Relaxed point defects in NaSiGe2P3 (Pmc21)

Each is one defect in a periodic cell, named by the atoms that it adds and removes. Nearby atoms may have rearranged, and its site needn't be the most stable one. Unless it was free, the lattice is the bulk crystal's, which may come from another functional.

One P vacancy (Ge16Na8P23Si8, charge -3), loosely relaxed in r2SCAN:
55
Lattice="7.1891 8.4182 0 7.1891 -8.4182 0 7.1891 0 -10.2482" pbc="T T T"
Si 14.373 -1.448 -10.17
Si 17.985 -1.449 -10.168
Na 12.57 -5.269 -9.287
Na 16.175 -5.304 -9.298
Na 12.597 3.152 -9.289
P 7.128 0.647 -9.177
P 10.845 0.648 -9.178
P 14.386 0.564 -9.159
P 17.968 0.563 -9.157
Na 16.181 3.14 -9.207
P 10.759 -2.92 -8.77
P 14.411 5.499 -8.77
P 14.375 -3.022 -8.583
P 10.788 5.395 -8.581
Ge 8.987 0.051 -7.833
Ge 12.588 -8.384 -7.711
Ge 12.575 0.033 -7.713
Ge 16.176 -0.022 -7.725
Ge 12.505 -2.456 -7.169
Ge 8.991 -2.435 -7.249
Ge 12.661 5.964 -7.17
Ge 16.176 -2.47 -7.086
P 8.988 1.937 -6.391
P 12.561 -6.47 -6.329
P 16.178 1.825 -6.282
P 12.606 1.945 -6.329
Si 7.194 1.564 -5.057
Si 10.783 1.564 -5.057
Si 10.791 -7.042 -4.957
Si 14.377 1.375 -4.957
Na 8.994 -3.211 -4.211
Na 12.541 -3.091 -4.165
P 3.687 -0.667 -4.203
P 14.293 -0.668 -4.201
Na 12.632 5.328 -4.158
P 7.254 -0.494 -4.133
P 10.725 -0.494 -4.135
Na 8.998 5.482 -4.1
P 7.175 3.127 -3.453
P 10.807 3.125 -3.452
P 7.284 -5.523 -3.308
P 10.696 -5.524 -3.306
Ge 5.389 -0.051 -2.762
Ge 12.588 -0.049 -2.763
Ge 8.99 0.09 -2.67
Ge 5.413 2.366 -1.986
Ge 12.57 2.368 -1.985
Ge 8.991 2.548 -1.999
Ge 8.988 7.622 -1.958
Ge 8.989 -6.417 -1.827
P 5.408 -1.84 -1.24
P 8.991 -1.799 -1.246
P 12.57 -1.838 -1.242
Si 3.493 -1.274 -0.107
Si 7.296 7.144 -0.107

One P vacancy (Ge16Na8P23Si8, charge +2, atomic moments summing to 0.5 μB), loosely relaxed in r2SCAN:
55
Lattice="7.1891 8.4182 0 7.1891 -8.4182 0 7.1891 0 -10.2482" pbc="T T T"
Si 18.019 -1.477 -10.195
Si 14.507 -1.525 -10.138
Si 11.258 -1.496 -9.788
Na 12.623 -5.302 -9.273
Na 16.214 -5.275 -9.285
Na 16.225 3.062 -9.335
Na 12.718 3.174 -9.259
P 14.467 0.548 -9.244
P 10.812 0.602 -9.248
P 17.995 0.565 -9.25
P 7.21 0.69 -9.238
P 14.57 5.494 -8.895
P 10.852 5.351 -8.642
P 10.778 -3.129 -8.469
P 14.473 -3.067 -8.532
Ge 8.985 0.04 -7.806
Ge 16.238 -0.014 -7.764
Ge 19.792 -0.003 -7.838
Ge 12.669 0.06 -7.814
Ge 12.767 5.948 -7.34
Ge 16.307 -2.455 -7.093
Ge 8.917 -2.402 -7.144
Ge 12.665 -2.392 -7.136
P 8.913 1.903 -6.367
P 12.468 -6.655 -6.265
P 16.176 1.842 -6.289
P 12.575 1.888 -6.343
Si 10.723 1.519 -5.061
Si 7.125 1.461 -5.008
Si 14.365 1.479 -4.99
Si 10.686 -7.06 -4.884
Na 12.495 5.324 -4.377
Na 8.904 5.254 -4.254
Na 8.91 -3.122 -4.186
P 10.697 -0.545 -4.178
Na 12.526 -3.1 -4.116
P 7.101 -0.579 -4.058
P 14.333 -0.551 -4.018
P 3.433 -0.638 -3.743
P 10.723 3.101 -3.482
P 10.755 -5.393 -3.368
P 7.101 -5.314 -3.436
P 7.132 3.057 -3.436
Ge 8.941 0.002 -2.681
Ge 12.455 0.027 -2.722
Ge 5.365 -0.025 -2.525
Ge 8.727 8.214 -2.277
Ge 8.881 -6.084 -2.116
Ge 8.952 2.46 -2.008
Ge 12.469 2.46 -2.002
Ge 5.394 2.441 -1.924
P 9.056 -1.897 -1.284
P 12.607 -1.833 -1.31
P 5.486 -1.968 -1.169
Si 7.278 7.187 -0.173

One P vacancy (Ge16Na8P23Si8, charge -2, atomic moments summing to 0.5 μB), loosely relaxed in r2SCAN:
55
Lattice="7.1891 8.4182 0 7.1891 -8.4182 0 7.1891 0 -10.2482" pbc="T T T"
Si 14.393 -1.473 -10.158
Si 17.963 -1.472 -10.157
Na 12.56 -5.276 -9.285
Na 12.606 3.146 -9.29
Na 16.186 -5.291 -9.236
P 14.397 0.547 -9.163
P 17.959 0.546 -9.161
P 7.129 0.649 -9.2
P 10.847 0.647 -9.198
Na 16.181 3.123 -9.229
P 10.749 -2.917 -8.817
P 14.418 5.501 -8.817
P 14.38 -3.048 -8.577
P 10.788 5.372 -8.575
Ge 8.987 0.038 -7.854
Ge 12.577 0.008 -7.736
Ge 16.178 -0.041 -7.717
Ge 19.78 0.005 -7.736
Ge 8.989 -2.442 -7.288
Ge 12.49 -2.472 -7.203
Ge 12.679 5.946 -7.201
Ge 16.177 -2.486 -7.079
P 8.988 1.914 -6.401
P 12.527 -6.542 -6.301
P 16.178 1.805 -6.262
P 12.637 1.879 -6.301
Si 7.194 1.538 -5.061
Si 10.782 1.539 -5.06
Si 10.76 -7.051 -4.913
Si 14.406 1.367 -4.915
Na 8.99 -3.196 -4.271
Na 12.553 -3.09 -4.2
Na 12.618 5.328 -4.2
P 7.243 -0.515 -4.144
P 10.733 -0.513 -4.14
Na 8.997 5.413 -4.135
P 3.604 -0.655 -4.025
P 14.376 -0.655 -4.028
P 7.184 3.106 -3.462
P 10.796 3.106 -3.46
P 7.252 -5.469 -3.325
P 10.724 -5.469 -3.322
Ge 5.427 -0.032 -2.723
Ge 12.554 -0.03 -2.725
Ge 8.986 0.053 -2.671
Ge 1.8 -0.482 -1.964
Ge 5.427 2.395 -1.98
Ge 12.553 2.397 -1.977
Ge 8.99 2.515 -2.003
Ge 8.987 -6.196 -1.821
P 5.446 -1.85 -1.251
P 12.532 -1.847 -1.251
P 8.99 -1.835 -1.248
Si 3.545 -1.264 -0.156
Si 7.244 7.155 -0.157

One interstitial Ge atom (Ge17Na8P24Si8, charge +4), loosely relaxed in r2SCAN:
57
Lattice="7.1891 8.4182 0 7.1891 -8.4182 0 7.1891 0 -10.2482" pbc="T T T"
Si 14.41 -1.542 -10.169
Si 17.92 -1.542 -10.172
Si 10.796 -1.457 -10.124
Si 14.343 6.961 -10.126
Na 16.167 -5.455 -9.395
Na 16.164 3.331 -9.438
Na 12.513 -5.346 -9.281
Na 12.64 3.067 -9.285
P 14.355 0.52 -9.226
P 17.976 0.525 -9.238
P 7.144 0.59 -9.217
P 10.807 0.59 -9.215
P 14.276 -3.146 -8.577
P 10.871 5.269 -8.585
P 10.798 -3.019 -8.528
P 14.343 5.401 -8.528
Ge 19.755 0.021 -7.751
Ge 8.975 0.077 -7.793
Ge 16.17 0.363 -7.812
Ge 12.569 0.015 -7.747
Ge 16.171 -3.175 -7.24
Ge 8.976 -2.415 -7.096
Ge 12.567 -2.417 -7.035
Ge 12.572 6.006 -7.04
P 12.569 -6.464 -6.388
P 12.567 1.946 -6.383
P 8.976 1.974 -6.36
P 16.164 2.226 -6.353
Ge 16.172 -1.159 -5.777
Si 10.774 -6.69 -5.049
Si 10.789 1.547 -5.037
Si 7.158 1.551 -5.042
Si 14.366 1.721 -5.048
Na 8.974 -3.057 -4.207
P 10.743 -0.555 -4.177
P 7.202 -0.55 -4.18
P 3.47 -0.369 -4.159
P 14.478 -0.378 -4.163
Na 12.603 -3.116 -4.142
Na 12.549 5.296 -4.143
Na 8.972 5.156 -3.594
P 7.161 -5.228 -3.393
P 10.786 -5.217 -3.395
P 7.168 3.043 -3.391
P 10.783 3.04 -3.387
Ge 5.448 -0.085 -2.706
Ge 12.502 -0.095 -2.708
Ge 8.972 -0.04 -2.687
Ge 8.972 -8.284 -2.556
Ge 8.974 -5.816 -1.981
Ge 5.358 2.38 -2.018
Ge 8.974 2.369 -1.958
Ge 12.592 2.364 -2.017
P 8.975 -1.951 -1.275
P 5.384 -1.926 -1.229
P 12.566 -1.932 -1.23
P 8.976 6.627 -1.189

One interstitial Ge atom (Ge17Na8P24Si8, charge -2), loosely relaxed in r2SCAN:
57
Lattice="7.1891 8.4182 0 7.1891 -8.4182 0 7.1891 0 -10.2482" pbc="T T T"
Si 10.774 -1.569 -10.165
Si 17.982 -1.57 -10.164
Si 14.379 -1.487 -10.155
Si 14.376 6.549 -10.244
Na 12.52 2.992 -9.351
Na 16.242 2.991 -9.353
Ge 7.186 0.159 -9.16
P 10.752 0.459 -9.183
P 18.004 0.46 -9.183
P 14.379 0.552 -9.225
Na 12.527 -5.286 -8.896
Na 9.061 3.12 -8.907
P 10.801 -3.117 -8.559
P 14.38 5.081 -8.563
P 10.765 5.3 -8.557
P 14.381 -3.019 -8.542
Ge 12.587 -0.009 -7.779
Ge 16.17 -0.013 -7.779
Ge 9.037 -0.199 -7.691
Ge 12.528 8.219 -7.689
Ge 8.999 -2.646 -7.074
Ge 12.587 -2.434 -7.097
Ge 16.171 -2.438 -7.093
Ge 12.57 5.772 -7.075
P 12.576 -6.687 -6.371
P 8.989 1.731 -6.371
P 12.586 1.872 -6.348
P 16.171 1.87 -6.348
Si 10.798 -6.867 -5.025
Si 7.188 1.489 -5.031
Si 10.769 1.551 -5.026
Si 14.378 1.556 -4.958
Na 12.591 -3.034 -4.216
Na 8.985 5.385 -4.208
Na 8.967 -3.095 -4.067
P 3.592 -0.494 -4.067
P 10.784 -0.496 -4.071
Na 12.6 5.331 -4.065
P 7.189 -0.515 -4.028
P 14.378 -0.498 -4.036
P 10.843 -5.207 -3.616
P 10.727 3.207 -3.614
P 7.189 3.119 -3.502
P 7.187 -5.338 -3.306
Ge 8.992 -8.384 -2.574
Ge 12.573 0.03 -2.577
Ge 5.37 0.082 -2.62
Ge 9.008 0.079 -2.62
Ge 5.345 2.596 -2.077
Ge 9.034 2.593 -2.078
Ge 9.047 -5.968 -1.812
Ge 12.52 2.445 -1.806
P 12.524 -2.013 -1.324
P 9.04 6.408 -1.323
P 5.4 -1.857 -1.244
P 8.978 -1.859 -1.243
P 7.191 -6.439 -0.167

One interstitial Ge atom (Ge17Na8P24Si8, charge -4), loosely relaxed in r2SCAN:
57
Lattice="7.1891 8.4182 0 7.1891 -8.4182 0 7.1891 0 -10.2482" pbc="T T T"
Si 14.428 -1.632 -10.204
Si 17.973 -1.761 -10.123
Si 10.717 -1.746 -10.123
Si 14.458 6.663 -10.11
Na 16.088 3.201 -9.533
Na 12.545 -5.394 -9.348
P 14.35 0.446 -9.282
P 17.973 0.401 -9.305
Na 12.286 3.032 -9.286
P 7.251 0.358 -9.247
P 10.745 0.352 -9.248
P 14.308 -3.062 -8.463
Na 8.535 3.012 -8.472
P 10.842 -3.213 -8.442
P 14.269 5.221 -8.411
P 10.79 5.334 -8.308
Ge 12.568 -0.09 -7.788
Ge 19.787 -0.067 -7.822
Ge 16.164 0.005 -7.834
Ge 9.006 -0.177 -7.747
Ge 8.974 -2.619 -7.054
Ge 12.577 -2.47 -6.982
Ge 16.112 -2.379 -7.013
Ge 12.568 6.01 -6.921
P 12.659 -6.519 -6.536
P 16.173 1.924 -6.452
P 12.55 1.86 -6.442
P 9.026 1.673 -6.27
Si 10.846 -6.809 -5.189
Si 14.358 1.592 -5.098
Si 7.178 1.538 -5.03
Si 10.839 1.522 -4.972
Na 5.317 -2.786 -4.055
Na 9.009 -2.8 -4.063
Na 12.661 -2.769 -4.087
P 3.553 -0.316 -4.052
P 7.182 -0.408 -3.977
Na 8.982 5.622 -3.995
P 10.778 -0.399 -3.877
P 14.436 -0.311 -3.935
P 10.909 -5.071 -3.814
P 7.067 -5.06 -3.733
P 7.186 3.279 -3.648
P 10.808 3.263 -3.572
Ge 9.017 -5.703 -2.556
Ge 5.351 0.167 -2.588
Ge 12.616 0.165 -2.502
Ge 9.053 -8.185 -2.415
Ge 8.917 0.147 -2.409
Ge 8.957 2.638 -2.204
Ge 12.607 2.734 -2.095
Ge 5.347 2.782 -2.108
P 12.621 -1.879 -1.216
P 5.368 -1.836 -1.248
P 9.071 -2.481 -1.102
P 8.982 5.881 -1.001
Ge 9.711 -4.643 -0.497

One interstitial Ge atom (Ge17Na8P24Si8, charge +1, atomic moments summing to 0.5 μB), loosely relaxed in r2SCAN:
57
Lattice="7.1891 8.4182 0 7.1891 -8.4182 0 7.1891 0 -10.2482" pbc="T T T"
Si 10.778 -1.52 -10.166
Si 17.976 -1.518 -10.16
Si 14.379 6.9 -10.152
Na 12.582 -5.355 -9.321
Na 16.179 -5.356 -9.302
Na 12.591 3.098 -9.265
Na 16.154 3.095 -9.265
P 7.191 0.529 -9.216
P 10.777 0.516 -9.203
P 17.975 0.522 -9.205
P 14.379 0.583 -9.243
P 14.38 -3.046 -8.752
P 10.765 -3.096 -8.578
P 10.796 5.331 -8.565
P 14.374 5.345 -8.547
Ge 8.979 -0.04 -7.769
Ge 12.597 0.012 -7.792
Ge 16.16 0.011 -7.789
Ge 19.777 -0.032 -7.774
Ge 12.598 -2.442 -7.238
Ge 16.147 -2.44 -7.217
Ge 8.982 -2.487 -7.077
Ge 12.584 5.939 -7.071
Ge 14.332 -4.373 -6.387
P 12.591 1.878 -6.367
P 16.171 1.881 -6.365
P 12.61 -6.587 -6.303
P 8.965 1.828 -6.309
Si 10.763 -6.899 -5.008
Si 10.808 1.515 -5.013
Si 14.381 1.524 -5.024
Si 7.196 1.416 -4.931
Na 8.99 -3.091 -4.14
Na 12.581 -3.04 -4.062
P 3.571 -0.533 -4.101
P 10.811 -0.535 -4.104
P 14.378 -0.515 -4.079
Na 12.579 5.329 -4.135
Na 8.986 5.372 -4.074
P 7.19 -0.604 -4.031
P 7.191 -5.311 -3.447
P 10.788 -5.312 -3.442
P 7.197 3.026 -3.365
P 10.782 3.101 -3.444
Ge 5.353 0.013 -2.646
Ge 9.029 0.011 -2.649
Ge 12.587 0.04 -2.631
Ge 16.168 0.042 -2.632
Ge 8.986 -5.91 -1.986
Ge 12.585 2.505 -1.989
Ge 5.358 2.448 -1.95
Ge 9.032 2.442 -1.944
P 5.369 -1.885 -1.273
P 9.01 -1.883 -1.272
P 12.586 -1.877 -1.24
P 8.98 6.54 -1.246
Si 7.19 -1.414 -0.028

One interstitial Ge atom (Ge17Na8P24Si8, charge +3, atomic moments summing to 0.6 μB), loosely relaxed in r2SCAN:
57
Lattice="7.1891 8.4182 0 7.1891 -8.4182 0 7.1891 0 -10.2482" pbc="T T T"
Si 14.402 -1.531 -10.183
Si 17.926 -1.532 -10.182
Si 10.795 -1.459 -10.132
Si 14.344 6.958 -10.134
Na 16.164 -5.462 -9.43
Na 16.164 3.269 -9.386
Na 12.486 -5.365 -9.273
Na 12.658 3.058 -9.27
P 14.361 0.513 -9.214
P 17.969 0.512 -9.215
P 7.148 0.577 -9.207
P 10.805 0.579 -9.208
P 14.263 -3.172 -8.637
P 10.875 5.246 -8.635
P 10.781 -3.02 -8.534
P 14.359 5.4 -8.534
Ge 8.977 0.059 -7.781
Ge 16.166 0.288 -7.775
Ge 12.571 -0.008 -7.744
Ge 19.759 -0.009 -7.745
Ge 16.163 -3.203 -7.296
Ge 12.574 -2.459 -7.058
Ge 8.976 -2.423 -7.076
Ge 12.567 5.959 -7.057
P 12.57 -6.487 -6.391
P 12.571 1.933 -6.39
P 8.977 1.977 -6.366
P 16.164 2.187 -6.363
Ge 16.16 -1.246 -5.754
Si 10.773 -6.724 -5.052
Si 14.367 1.696 -5.05
Si 7.161 1.569 -5.036
Si 10.791 1.571 -5.035
Na 8.981 -3.049 -4.182
P 7.193 -0.516 -4.153
P 10.758 -0.515 -4.154
P 3.52 -0.407 -4.165
P 14.427 -0.404 -4.163
Na 12.578 -3.081 -4.13
Na 12.567 5.339 -4.128
Na 8.975 5.176 -3.586
P 7.162 -5.237 -3.404
P 10.79 -5.239 -3.405
P 7.167 3.075 -3.396
P 10.784 3.076 -3.395
Ge 5.44 -0.008 -2.673
Ge 8.975 -0.001 -2.684
Ge 12.508 -0.007 -2.673
Ge 8.975 -8.304 -2.61
Ge 8.977 -5.848 -1.999
Ge 8.975 2.41 -1.959
Ge 5.37 2.45 -1.979
Ge 12.582 2.451 -1.978
P 8.975 -1.919 -1.285
P 5.384 -1.891 -1.246
P 12.565 -1.891 -1.246
P 8.975 6.638 -1.198

One interstitial Ge atom (Ge17Na8P24Si8, charge -1, atomic moments summing to 0.5 μB), loosely relaxed in r2SCAN:
57
Lattice="7.1891 8.4182 0 7.1891 -8.4182 0 7.1891 0 -10.2482" pbc="T T T"
Si 10.773 -1.55 -10.168
Si 17.982 -1.552 -10.168
Si 14.379 -1.493 -10.138
Na 12.55 3.017 -9.304
Na 16.216 3.016 -9.306
Ge 7.188 0.225 -9.174
P 10.765 0.49 -9.201
P 17.991 0.488 -9.201
P 14.379 0.551 -9.211
Na 12.514 -5.256 -8.9
Na 9.059 3.158 -8.907
P 14.38 5.15 -8.558
P 10.775 5.331 -8.55
P 10.794 -3.086 -8.55
P 14.379 -3.007 -8.505
Ge 12.578 -0.007 -7.781
Ge 16.179 -0.01 -7.779
Ge 9.047 -0.128 -7.703
Ge 12.519 8.286 -7.703
Ge 8.991 -2.58 -7.08
Ge 12.574 -2.421 -7.07
Ge 16.185 -2.426 -7.069
Ge 12.579 5.834 -7.08
P 12.578 -6.638 -6.352
P 8.989 1.783 -6.351
P 12.573 1.875 -6.349
P 16.184 1.873 -6.349
Si 10.797 -6.896 -5.009
Si 7.189 1.486 -5.02
Si 10.77 1.523 -5.011
Si 14.378 1.522 -5.004
Na 12.574 -3.076 -4.188
Na 8.999 5.344 -4.184
Na 8.972 -3.1 -4.086
P 3.613 -0.528 -4.078
P 10.764 -0.53 -4.083
P 14.38 -0.544 -4.102
Na 12.601 5.321 -4.084
P 7.189 -0.531 -4.045
P 10.83 -5.279 -3.516
P 7.189 3.101 -3.472
P 10.738 3.139 -3.516
P 7.19 -5.363 -3.369
Ge 5.387 0.044 -2.617
Ge 8.993 0.045 -2.618
Ge 12.58 -0.022 -2.64
Ge 16.174 -0.017 -2.634
Ge 5.379 2.533 -2.022
Ge 8.999 2.534 -2.024
Ge 9.02 -6.02 -1.905
Ge 12.548 2.392 -1.908
P 12.529 -2.004 -1.323
P 9.035 6.415 -1.321
P 5.403 -1.878 -1.231
P 8.975 -1.879 -1.233
P 7.186 -6.371 -0.225
Si 7.187 6.603 -0.001

One interstitial Ge atom (Ge17Na8P24Si8, charge -3, atomic moments summing to 0.5 μB), relaxed in r2SCAN:
57
Lattice="7.1891 8.4182 0 7.1891 -8.4182 0 7.1891 0 -10.2482" pbc="T T T"
Si 10.691 -1.73 -10.118
Si 17.979 -1.687 -10.119
Si 14.34 -1.61 -10.143
Si 14.446 6.683 -10.106
Na 16.104 3.205 -9.436
Na 12.546 -5.398 -9.3
P 17.965 0.436 -9.26
P 14.337 0.466 -9.253
Na 12.358 3.059 -9.291
P 7.244 0.373 -9.24
P 10.735 0.375 -9.241
Na 8.696 2.953 -8.718
P 14.324 -3.105 -8.472
P 10.829 -3.192 -8.431
P 14.269 5.247 -8.401
P 10.776 5.332 -8.35
Ge 12.55 -0.085 -7.775
Ge 19.792 -0.063 -7.804
Ge 16.151 -0.019 -7.807
Ge 8.995 -0.151 -7.738
Ge 8.967 -2.592 -7.037
Ge 12.585 -2.478 -6.983
Ge 16.119 -2.422 -7.012
Ge 12.544 6.009 -6.93
P 12.654 -6.534 -6.497
P 12.542 1.867 -6.437
P 16.176 1.906 -6.439
P 9.007 1.744 -6.308
Si 10.837 -6.852 -5.163
Si 14.36 1.587 -5.093
Si 7.182 1.528 -5.03
Si 10.817 1.531 -4.993
Na 9.035 -2.872 -4.086
Na 5.283 -2.827 -4.06
Na 12.676 -2.828 -4.065
P 7.187 -0.462 -4.028
P 3.539 -0.359 -4.039
Na 8.975 5.576 -3.998
P 10.809 -0.431 -3.949
P 14.455 -0.317 -3.937
P 10.918 -5.12 -3.784
P 7.048 -5.066 -3.732
P 7.197 3.211 -3.567
P 10.785 3.216 -3.515
Ge 5.361 0.12 -2.607
Ge 8.993 -5.701 -2.547
Ge 8.957 0.089 -2.517
Ge 12.626 0.167 -2.531
Ge 9.049 -8.197 -2.385
Ge 8.966 2.578 -2.1
Ge 5.347 2.698 -2.082
Ge 12.609 2.71 -2.069
P 5.339 -1.855 -1.237
P 12.61 -1.844 -1.22
P 8.988 -2.187 -1.118
P 8.963 5.908 -1.015
Ge 9.819 -4.351 -0.685

One interstitial Si atom (Ge16Na8P24Si9, charge +2), loosely relaxed in r2SCAN:
57
Lattice="7.1891 8.4182 0 7.1891 -8.4182 0 7.1891 0 -10.2482" pbc="T T T"
Si 10.824 -1.426 -10.165
Si 14.337 6.993 -10.167
P 14.312 0.63 -9.471
P 18.039 0.631 -9.468
Na 12.608 -5.246 -9.375
Na 12.55 3.168 -9.371
Na 16.177 3.244 -9.414
Na 16.178 -5.278 -9.277
P 7.179 0.618 -9.266
P 10.792 0.617 -9.263
P 10.812 -3.006 -8.595
P 14.395 -2.952 -8.596
P 14.346 5.412 -8.597
P 10.766 5.465 -8.596
Ge 16.174 0.255 -8.107
Ge 12.614 0.074 -7.881
Ge 19.739 0.076 -7.88
Ge 8.984 0.015 -7.843
Si 16.175 -2.071 -7.547
Ge 8.984 -2.416 -7.155
Ge 12.597 -2.34 -7.124
Ge 12.563 6.08 -7.124
P 16.177 2.009 -6.539
P 12.587 -6.478 -6.447
P 8.986 1.875 -6.394
P 12.574 1.937 -6.445
Si 10.759 -6.817 -5.181
Si 14.406 1.6 -5.182
Si 7.172 1.416 -5.115
Si 10.798 1.416 -5.114
Ge 8.988 6.226 -5.1
Na 12.733 -3.268 -4.261
Na 8.989 -3.175 -4.325
P 7.148 -0.695 -4.294
P 10.823 -0.695 -4.291
Na 12.438 5.147 -4.265
P 3.45 -0.46 -4.236
P 14.523 -0.46 -4.236
P 7.176 -5.315 -3.542
P 10.797 -5.313 -3.542
P 7.167 2.838 -3.409
P 10.805 2.838 -3.408
Ge 8.984 -0.236 -2.864
Ge 5.373 -0.156 -2.818
Ge 12.6 -0.157 -2.819
Na 8.986 4.744 -2.804
Ge 8.988 -8.239 -2.647
Ge 8.986 -5.788 -2.053
Ge 5.31 2.278 -2.056
Ge 12.662 2.277 -2.056
Ge 8.985 2.072 -1.993
P 5.348 -1.975 -1.318
P 8.986 -2.008 -1.334
P 12.622 -1.975 -1.317
P 8.986 6.764 -1.182
Si 7.177 -1.481 -0.057
Si 10.794 -1.48 -0.056

One interstitial Si atom (Ge16Na8P24Si9, charge +4), relaxed in r2SCAN:
57
Lattice="7.1891 8.4182 0 7.1891 -8.4182 0 7.1891 0 -10.2482" pbc="T T T"
Si 14.377 6.905 -10.212
Si 10.801 -1.555 -10.145
Si 17.954 -1.556 -10.143
Na 12.5 -5.34 -9.431
Na 16.253 -5.34 -9.428
P 7.19 0.577 -9.358
P 10.831 0.516 -9.252
Na 12.638 3.102 -9.295
Na 16.119 3.098 -9.298
P 14.379 0.462 -9.214
P 17.926 0.515 -9.249
P 14.376 -3.126 -8.706
P 14.377 5.376 -8.575
P 10.76 -3.127 -8.518
P 10.805 5.292 -8.514
Ge 8.965 0.021 -7.905
Ge 19.794 0.018 -7.904
Ge 12.589 0.009 -7.762
Ge 16.167 0.009 -7.759
Ge 12.65 -2.485 -7.235
Ge 16.101 -2.485 -7.233
Ge 8.953 -2.404 -7.105
Ge 12.614 6.011 -7.102
P 12.597 1.886 -6.364
P 16.161 1.889 -6.364
P 12.672 -6.607 -6.333
P 8.892 1.811 -6.33
Si 14.376 -4.561 -6.119
Si 10.761 -6.871 -5.03
Si 7.186 1.239 -4.991
Si 10.807 1.549 -5.031
Si 14.379 1.496 -5.005
Na 8.956 -3.13 -4.18
P 3.616 -0.535 -4.154
P 10.764 -0.534 -4.156
Na 12.623 5.287 -4.18
P 14.378 -0.571 -4.094
Na 12.46 -2.991 -4.024
P 7.189 -0.705 -4.001
Na 9.113 5.427 -4.022
P 7.188 3.049 -3.651
P 10.766 -5.298 -3.466
P 10.803 3.123 -3.466
P 7.19 -5.345 -3.429
Ge 5.364 -0.014 -2.653
Ge 9.015 -0.013 -2.656
Ge 12.557 -0.021 -2.676
Ge 16.2 -0.02 -2.677
Ge 5.393 2.507 -2.075
Ge 8.985 2.507 -2.078
Ge 8.993 -5.995 -2.028
Ge 12.574 2.422 -2.03
P 5.357 -1.932 -1.287
P 9.021 -1.929 -1.287
P 12.552 -1.917 -1.246
P 9.013 6.504 -1.246
Si 7.189 -1.534 -0.026

One interstitial Si atom (Ge16Na8P24Si9, charge -2), loosely relaxed in r2SCAN:
57
Lattice="7.1891 8.4182 0 7.1891 -8.4182 0 7.1891 0 -10.2482" pbc="T T T"
Si 10.773 -1.568 -10.16
Si 17.982 -1.568 -10.158
Si 14.379 -1.491 -10.159
Si 14.377 6.587 -10.207
Na 12.519 2.996 -9.347
Na 16.236 2.989 -9.345
Si 7.188 0.175 -9.168
P 10.753 0.46 -9.184
P 14.377 0.544 -9.222
P 18.003 0.461 -9.183
Na 12.532 -5.298 -8.943
Na 9.043 3.115 -8.949
P 10.8 -3.12 -8.556
P 14.378 5.086 -8.555
P 10.763 5.298 -8.553
P 14.379 -3.025 -8.547
Ge 12.585 -0.019 -7.775
Ge 16.17 -0.024 -7.775
Ge 9.006 -0.187 -7.719
Ge 12.561 8.229 -7.719
Ge 9 -2.626 -7.074
Ge 16.167 -2.451 -7.089
Ge 12.587 -2.445 -7.094
Ge 12.566 5.79 -7.074
P 12.577 -6.684 -6.383
P 8.989 1.734 -6.381
P 12.589 1.865 -6.347
P 16.169 1.861 -6.347
Si 10.801 -6.879 -5.032
Si 7.187 1.488 -5.042
Si 10.768 1.538 -5.033
Si 14.379 1.557 -4.952
Na 12.592 -3.025 -4.194
Na 8.991 5.389 -4.188
Na 8.97 -3.09 -4.075
P 3.59 -0.498 -4.065
P 10.789 -0.5 -4.066
Na 12.594 5.333 -4.073
P 7.187 -0.515 -4.037
P 14.38 -0.484 -4.006
P 10.84 -5.221 -3.612
P 10.729 3.191 -3.608
P 7.189 3.115 -3.507
P 7.187 -5.321 -3.312
Ge 9.001 -8.366 -2.557
Ge 5.372 0.078 -2.624
Ge 9.005 0.076 -2.628
Ge 12.568 0.054 -2.56
Ge 5.351 2.589 -2.076
Ge 9.025 2.585 -2.076
Ge 9.057 -5.936 -1.832
Ge 12.508 2.482 -1.828
P 12.534 -1.985 -1.307
P 9.031 6.43 -1.307
P 5.398 -1.855 -1.244
P 8.981 -1.856 -1.245
P 7.189 -6.537 -0.174

One interstitial Si atom (Ge16Na8P24Si9, charge -4), loosely relaxed in r2SCAN:
57
Lattice="7.1891 8.4182 0 7.1891 -8.4182 0 7.1891 0 -10.2482" pbc="T T T"
Si 10.754 -1.563 -10.101
Si 14.407 6.856 -10.104
Si 14.389 -1.51 -10.039
Si 17.963 -1.51 -10.041
Na 16.179 -5.478 -9.441
Na 16.182 3.301 -9.442
Na 12.599 -5.33 -9.26
Na 12.561 3.087 -9.254
P 14.275 0.604 -9.238
P 18.074 0.603 -9.238
P 7.218 0.462 -9.127
P 10.753 0.461 -9.123
P 14.371 -3.157 -8.518
P 10.79 -3.102 -8.478
P 10.79 5.263 -8.517
P 14.369 5.315 -8.482
Ge 16.175 0.527 -7.873
Ge 8.984 -0.124 -7.701
Ge 12.592 -0.04 -7.714
Ge 12.571 8.378 -7.716
Ge 8.983 -2.524 -7.014
Ge 12.616 -2.508 -7.014
Ge 12.547 5.91 -7.014
Ge 16.174 -3.333 -6.932
P 12.684 -6.511 -6.403
P 12.476 1.907 -6.402
P 16.175 2.381 -6.423
P 8.986 1.729 -6.28
Si 16.176 -1.07 -6.2
Si 10.771 -6.784 -5.212
Si 14.39 1.635 -5.212
Si 7.178 1.473 -4.988
Si 10.794 1.473 -4.988
P 14.513 -0.559 -4.716
P 10.647 7.86 -4.714
Na 8.988 -3.043 -4.049
Na 5.387 -2.93 -3.985
Na 12.597 -2.928 -3.989
P 7.103 -0.485 -3.906
P 10.866 -0.487 -3.907
Na 8.988 5.289 -3.877
P 7.144 -5.324 -3.503
P 10.83 -5.322 -3.503
P 7.178 3.122 -3.439
P 10.795 3.123 -3.439
Ge 16.174 -0.117 -2.951
Ge 8.985 0.055 -2.571
Ge 5.206 0.065 -2.526
Ge 12.764 0.064 -2.529
Ge 8.987 -6.088 -2.182
Ge 5.42 2.531 -1.95
Ge 8.987 2.511 -2.002
Ge 12.552 2.529 -1.951
P 8.987 6.461 -1.177
P 8.986 -1.858 -1.141
P 5.423 -1.841 -1.112
P 12.549 -1.842 -1.115
